Relaxed structures: I4/mmm In(001) on I41md TaAs(001)

10 cells of In(001) on 9 of TaAs(001), with [3-10] along [010]; the film is strained by −1.4% and −1.4% in the plane and +3.3% along its normal. The learned potential PET-MAD placed the film on the substrate, for up to three pairs of terminations. DFT then relaxed up to 6 Å on each side of the interface, with the rest of the substrate held and the rest of the film rigid, and the same atoms of each slab alone.

The interface (As36In50Ta36), relaxed in r2SCAN+rVV10:
122
Lattice="10.3123 0 0 0 10.3123 0 0 0 34.56" pbc="T T F"
As 0.003 1.709 6.519
As 3.441 1.709 6.519
As 6.878 1.709 6.519
As 0.003 5.146 6.519
As 3.441 5.146 6.519
As 6.878 5.146 6.519
As 0.003 8.584 6.519
As 3.441 8.584 6.519
As 6.878 8.584 6.519
Ta 1.725 3.426 7.477
Ta 5.163 3.426 7.477
Ta 8.6 3.426 7.477
Ta 1.725 6.864 7.477
Ta 5.163 6.864 7.477
Ta 8.6 6.864 7.477
Ta 1.725 10.301 7.477
Ta 5.163 10.301 7.477
Ta 8.6 10.301 7.477
As 0.004 3.435 9.481
As 3.442 3.435 9.481
As 6.879 3.435 9.481
As 0.004 6.873 9.481
As 3.442 6.873 9.481
As 6.879 6.873 9.481
As 0.004 10.31 9.481
As 3.442 10.31 9.481
As 6.879 10.31 9.481
Ta 1.722 1.717 10.464
Ta 5.16 1.717 10.464
Ta 8.597 1.717 10.464
Ta 1.722 5.155 10.464
Ta 5.16 5.155 10.464
Ta 8.597 5.155 10.464
Ta 1.722 8.592 10.464
Ta 5.16 8.592 10.464
Ta 8.597 8.592 10.464
As 1.704 3.437 12.391
As 5.176 3.436 12.391
As 8.596 3.436 12.404
As 1.712 6.881 12.409
As 5.167 6.881 12.409
As 8.596 6.884 12.418
As 1.712 10.304 12.409
As 5.168 10.304 12.409
As 8.595 10.301 12.419
Ta 3.439 1.725 13.33
Ta 3.44 5.147 13.33
Ta 6.891 1.717 13.371
Ta 10.3 1.717 13.369
Ta 6.891 5.156 13.369
Ta 10.301 5.156 13.37
Ta 0.002 8.593 13.411
Ta 3.439 8.593 13.385
Ta 6.877 8.592 13.411
As 1.735 1.747 15.275
As 5.138 1.738 15.274
As 1.741 5.139 15.273
As 5.143 5.129 15.274
As 8.598 1.749 15.368
As 8.593 5.128 15.367
As 1.748 8.594 15.378
As 5.13 8.596 15.377
As 8.595 8.595 15.4
Ta 0.036 0.042 16.243
Ta 6.846 0.042 16.24
Ta 0.033 6.835 16.24
Ta 6.842 6.835 16.24
Ta 3.434 0.055 16.281
Ta 0.042 3.448 16.285
Ta 3.439 3.438 16.277
Ta 6.837 3.43 16.285
Ta 3.444 6.823 16.28
In 1.69 1.628 18.241
In 5.247 1.695 18.24
In 1.632 5.187 18.239
In 5.186 5.253 18.238
In 8.661 0.416 18.583
In 8.523 6.464 18.579
In 0.432 8.514 18.567
In 6.434 8.671 18.563
In 8.591 3.443 18.743
In 3.432 8.602 18.728
In 3.41 3.46 20.554
In 4.503 0.494 20.907
In 0.441 2.361 20.895
In 6.386 4.547 20.902
In 2.32 6.428 20.91
In 7.527 1.521 21.035
In 5.347 7.583 21.049
In 8.573 8.609 20.986
In 1.482 9.65 21.043
In 9.606 5.388 21.051
In 9.599 0.36 23.272
In 2.38 1.391 23.272
In 5.474 2.422 23.272
In 8.567 3.454 23.272
In 1.349 4.485 23.272
In 4.442 5.516 23.272
In 7.536 6.547 23.272
In 0.318 7.579 23.272
In 3.411 8.61 23.272
In 6.505 9.641 23.272
In 4.443 0.353 25.666
In 7.537 1.384 25.666
In 0.318 2.415 25.666
In 3.412 3.446 25.666
In 6.506 4.478 25.666
In 9.599 5.509 25.666
In 2.381 6.54 25.666
In 5.474 7.571 25.666
In 8.568 8.602 25.666
In 1.349 9.634 25.666
In 9.6 0.358 28.073
In 2.381 1.389 28.073
In 5.475 2.421 28.073
In 8.568 3.452 28.073
In 1.35 4.483 28.073
In 4.444 5.514 28.073
In 7.537 6.545 28.073
In 0.319 7.577 28.073
In 3.412 8.608 28.073
In 6.506 9.639 28.073

The strained slab of I4/mmm In(001) alone (In50), relaxed in r2SCAN+rVV10:
50
Lattice="10.3123 0 0 0 10.3123 0 0 0 23.04" pbc="T T F"
In 9.582 0.374 6.782
In 2.363 1.406 6.782
In 5.457 2.437 6.782
In 8.551 3.468 6.782
In 1.332 4.499 6.782
In 4.426 5.53 6.782
In 7.519 6.562 6.782
In 0.301 7.593 6.782
In 3.394 8.624 6.782
In 6.488 9.655 6.782
In 4.426 0.373 9.182
In 7.519 1.405 9.182
In 0.301 2.436 9.182
In 3.394 3.467 9.182
In 6.488 4.498 9.182
In 9.582 5.53 9.182
In 2.363 6.561 9.182
In 5.457 7.592 9.182
In 8.55 8.623 9.182
In 1.332 9.655 9.182
In 9.582 0.375 11.519
In 2.363 1.406 11.519
In 5.457 2.437 11.519
In 8.551 3.468 11.519
In 1.332 4.5 11.519
In 4.426 5.531 11.519
In 7.519 6.562 11.519
In 0.301 7.593 11.519
In 3.394 8.624 11.519
In 6.488 9.656 11.519
In 4.426 0.367 13.913
In 7.52 1.398 13.913
In 0.301 2.43 13.913
In 3.395 3.461 13.913
In 6.489 4.492 13.913
In 9.582 5.523 13.913
In 2.364 6.555 13.913
In 5.458 7.586 13.913
In 8.551 8.617 13.913
In 1.333 9.648 13.913
In 9.583 0.373 16.32
In 2.364 1.404 16.32
In 5.458 2.435 16.32
In 8.552 3.466 16.32
In 1.333 4.498 16.32
In 4.427 5.529 16.32
In 7.52 6.56 16.32
In 0.302 7.591 16.32
In 3.396 8.623 16.32
In 6.489 9.654 16.32
